Relaxed structures: P63/mmc CaIn2P2(0001) on Fd-3m Si(110)

6 cells of CaIn2P2(0001) on 4 of Si(110), with [11-20] along [1-10]; the film is strained by +3.6% and −4.8% in the plane and +0.5% along its normal. The learned potential PET-MAD placed the film on the substrate, for up to three pairs of terminations. DFT then relaxed up to 6 Å on each side of the interface, with the rest of the substrate held and the rest of the film rigid, and the same atoms of each slab alone.

The interface (18 Ca, 8 H, 36 In, 36 P and 96 Si atoms), relaxed in r2SCAN+rVV10:
194
Lattice="3.8403 0 0 0 21.724 0 0 0 61.44" pbc="T T F"
H 0.008 2.223 6.619
H 1.932 4.58 6.619
H 0.008 7.654 6.619
H 1.932 10.011 6.619
H 0.008 13.085 6.619
H 1.932 15.442 6.619
H 0.008 18.516 6.619
H 1.932 20.873 6.619
Si 1.927 0.02 7.835
Si 0.008 1.355 7.836
Si 1.927 5.451 7.835
Si 0.008 6.786 7.836
Si 1.927 10.882 7.835
Si 0.008 12.217 7.836
Si 1.927 16.313 7.835
Si 0.008 17.648 7.836
Si 0.006 2.723 9.735
Si 1.927 4.077 9.734
Si 0.006 8.154 9.735
Si 1.927 9.508 9.734
Si 0.006 13.585 9.735
Si 1.927 14.939 9.734
Si 0.006 19.016 9.735
Si 1.927 20.37 9.734
Si 1.922 0.004 11.649
Si 0.004 1.359 11.648
Si 1.922 5.435 11.649
Si 0.004 6.79 11.648
Si 1.922 10.866 11.649
Si 0.004 12.221 11.648
Si 1.922 16.297 11.649
Si 0.004 17.652 11.648
Si 0 2.715 13.562
Si 1.92 4.073 13.562
Si 0 8.146 13.562
Si 1.92 9.504 13.562
Si 0 13.578 13.562
Si 1.92 14.935 13.562
Si 0 19.009 13.562
Si 1.92 20.366 13.562
Si 1.92 0 15.482
Si 0 1.358 15.482
Si 1.92 5.431 15.482
Si 0 6.789 15.482
Si 1.92 10.862 15.482
Si 0 12.22 15.482
Si 1.92 16.293 15.482
Si 0 17.651 15.482
Si 0 2.715 17.402
Si 1.92 4.073 17.402
Si 0 8.146 17.402
Si 1.92 9.504 17.402
Si 0 13.578 17.402
Si 1.92 14.935 17.402
Si 0 19.009 17.402
Si 1.92 20.366 17.402
Si 1.92 0 19.323
Si 0 1.358 19.323
Si 1.92 5.431 19.323
Si 0 6.789 19.323
Si 1.92 10.862 19.323
Si 0 12.22 19.323
Si 1.92 16.293 19.323
Si 0 17.651 19.323
Si 0 2.715 21.243
Si 1.92 4.073 21.243
Si 0 8.146 21.243
Si 1.92 9.504 21.243
Si 0 13.578 21.243
Si 1.92 14.935 21.243
Si 0 19.009 21.243
Si 1.92 20.366 21.243
Si 1.92 0 23.163
Si 0 1.358 23.163
Si 1.92 5.431 23.163
Si 0 6.789 23.163
Si 1.92 10.862 23.163
Si 0 12.22 23.163
Si 1.92 16.293 23.163
Si 0 17.651 23.163
Si 1.939 4.002 25.042
Si 3.808 8.21 25.048
Si 1.899 14.864 25.042
Si 0.03 19.072 25.048
Si 0.032 2.648 25.123
Si 1.875 9.569 25.132
Si 3.805 13.51 25.123
Si 1.962 20.431 25.132
Si 1.909 5.424 26.873
Si 3.795 6.746 26.851
Si 1.926 16.286 26.874
Si 0.04 17.608 26.851
Si 2.088 -0.001 27.142
Si 1.748 10.861 27.142
Si 0.168 1.391 27.153
Si 3.668 12.254 27.153
Si 3.537 7.922 28.823
Si 0.296 18.784 28.823
Si 2.142 4.313 28.894
Si 1.608 9.273 28.926
Si 1.692 15.175 28.894
Si 2.225 20.134 28.926
Si 0.234 2.935 28.969
Si 3.6 13.797 28.969
In 2.809 6.1 30.96
In 1.022 16.962 30.96
In 0.769 2.387 31.436
In 1.126 9.733 31.409
In 3.061 13.249 31.436
In 2.704 20.595 31.409
P 0.958 7.275 32.382
P 2.872 18.137 32.382
P 2.723 3.733 32.517
P 1.107 14.595 32.516
P 0.791 0.072 32.602
P 3.039 10.934 32.602
Ca 0.873 4.959 34.246
Ca 2.956 15.821 34.246
Ca 2.796 1.338 34.346
Ca 2.9 8.501 34.276
Ca 1.034 12.2 34.346
Ca 0.929 19.363 34.276
P 0.955 2.552 36.104
P 2.875 6.173 36.104
P 0.955 9.794 36.104
P 2.875 13.414 36.104
P 0.955 17.035 36.104
P 2.875 20.656 36.104
In 0.954 0.191 37.289
In 2.874 3.812 37.289
In 0.954 7.433 37.289
In 2.874 11.053 37.289
In 0.954 14.674 37.289
In 2.874 18.295 37.289
In 0.954 0.183 40.069
In 2.874 3.804 40.069
In 0.954 7.425 40.069
In 2.874 11.045 40.069
In 0.954 14.666 40.069
In 2.874 18.287 40.069
P 0.954 2.544 41.254
P 2.874 6.165 41.254
P 0.954 9.786 41.254
P 2.874 13.406 41.254
P 0.954 17.027 41.254
P 2.874 20.648 41.254
Ca 2.874 1.331 43.056
Ca 0.954 4.952 43.056
Ca 2.874 8.572 43.056
Ca 0.954 12.193 43.056
Ca 2.874 15.814 43.056
Ca 0.954 19.434 43.056
P 0.954 0.112 44.856
P 2.874 3.733 44.856
P 0.954 7.354 44.856
P 2.874 10.974 44.856
P 0.954 14.595 44.856
P 2.874 18.216 44.856
In 0.955 2.473 46.044
In 2.875 6.094 46.044
In 0.955 9.715 46.044
In 2.875 13.335 46.044
In 0.955 16.956 46.044
In 2.875 20.577 46.044
In 0.955 2.48 48.826
In 2.875 6.101 48.826
In 0.955 9.722 48.826
In 2.875 13.342 48.826
In 0.955 16.963 48.826
In 2.875 20.584 48.826
P 0.955 0.12 50.014
P 2.875 3.74 50.014
P 0.955 7.361 50.014
P 2.875 10.982 50.014
P 0.955 14.602 50.014
P 2.875 18.223 50.014
Ca 2.875 1.364 51.844
Ca 0.955 4.985 51.844
Ca 2.875 8.606 51.844
Ca 0.955 12.226 51.844
Ca 2.875 15.847 51.844
Ca 0.955 19.468 51.844
P 0.955 2.601 53.586
P 2.875 6.222 53.586
P 0.955 9.842 53.586
P 2.875 13.463 53.586
P 0.955 17.084 53.586
P 2.875 20.704 53.586
In 0.952 0.269 54.842
In 2.872 3.889 54.842
In 0.952 7.51 54.842
In 2.872 11.131 54.842
In 0.952 14.751 54.842
In 2.872 18.372 54.842

The strained slab of P63/mmc CaIn2P2(0001) alone (18 Ca, 36 In and 36 P atoms), relaxed in r2SCAN+rVV10:
90
Lattice="3.8403 0 0 0 21.724 0 0 0 38.4" pbc="T T F"
In 2.874 6.263 7.143
In 2.874 13.505 7.144
In 2.874 20.747 7.143
In 0.952 2.369 8.282
In 0.952 9.61 8.282
In 0.953 16.851 8.282
P 2.873 3.845 8.739
P 2.873 11.086 8.739
P 2.873 18.327 8.738
P 0.953 0.024 8.946
P 0.953 7.265 8.946
P 0.953 14.506 8.946
Ca 0.953 4.966 10.67
Ca 0.953 12.207 10.671
Ca 0.953 19.448 10.67
Ca 2.873 1.185 10.782
Ca 2.873 8.426 10.782
Ca 2.873 15.667 10.783
P 0.953 2.506 12.525
P 2.873 6.127 12.525
P 0.953 9.748 12.525
P 2.873 13.368 12.525
P 0.953 16.989 12.525
P 2.873 20.61 12.525
In 0.952 0.145 13.71
In 2.872 3.766 13.71
In 0.952 7.386 13.71
In 2.872 11.007 13.71
In 0.952 14.628 13.71
In 2.872 18.248 13.71
In 0.952 0.137 16.49
In 2.872 3.758 16.49
In 0.952 7.379 16.49
In 2.872 10.999 16.49
In 0.952 14.62 16.49
In 2.872 18.241 16.49
P 0.952 2.498 17.675
P 2.872 6.119 17.675
P 0.952 9.74 17.675
P 2.872 13.36 17.675
P 0.952 16.981 17.675
P 2.872 20.602 17.675
Ca 2.873 1.285 19.477
Ca 0.952 4.906 19.477
Ca 2.873 8.526 19.477
Ca 0.952 12.147 19.477
Ca 2.873 15.768 19.477
Ca 0.952 19.388 19.477
P 0.952 0.066 21.277
P 2.873 3.687 21.277
P 0.952 7.307 21.277
P 2.873 10.928 21.277
P 0.952 14.549 21.277
P 2.873 18.169 21.277
In 0.954 2.427 22.465
In 2.874 6.048 22.465
In 0.954 9.669 22.465
In 2.874 13.289 22.465
In 0.954 16.91 22.465
In 2.874 20.531 22.465
In 0.953 2.434 25.247
In 2.874 6.055 25.247
In 0.953 9.675 25.247
In 2.874 13.296 25.247
In 0.953 16.917 25.247
In 2.874 20.538 25.247
P 0.953 0.074 26.435
P 2.873 3.694 26.435
P 0.953 7.315 26.435
P 2.873 10.936 26.435
P 0.953 14.556 26.435
P 2.873 18.177 26.435
Ca 2.873 1.318 28.265
Ca 0.953 4.939 28.265
Ca 2.873 8.56 28.265
Ca 0.953 12.18 28.265
Ca 2.873 15.801 28.265
Ca 0.953 19.422 28.265
P 0.954 2.555 30.007
P 2.874 6.176 30.007
P 0.954 9.796 30.007
P 2.874 13.417 30.007
P 0.954 17.038 30.007
P 2.874 20.658 30.007
In 0.951 0.223 31.263
In 2.871 3.843 31.263
In 0.951 7.464 31.263
In 2.871 11.085 31.263
In 0.951 14.705 31.263
In 2.871 18.326 31.263
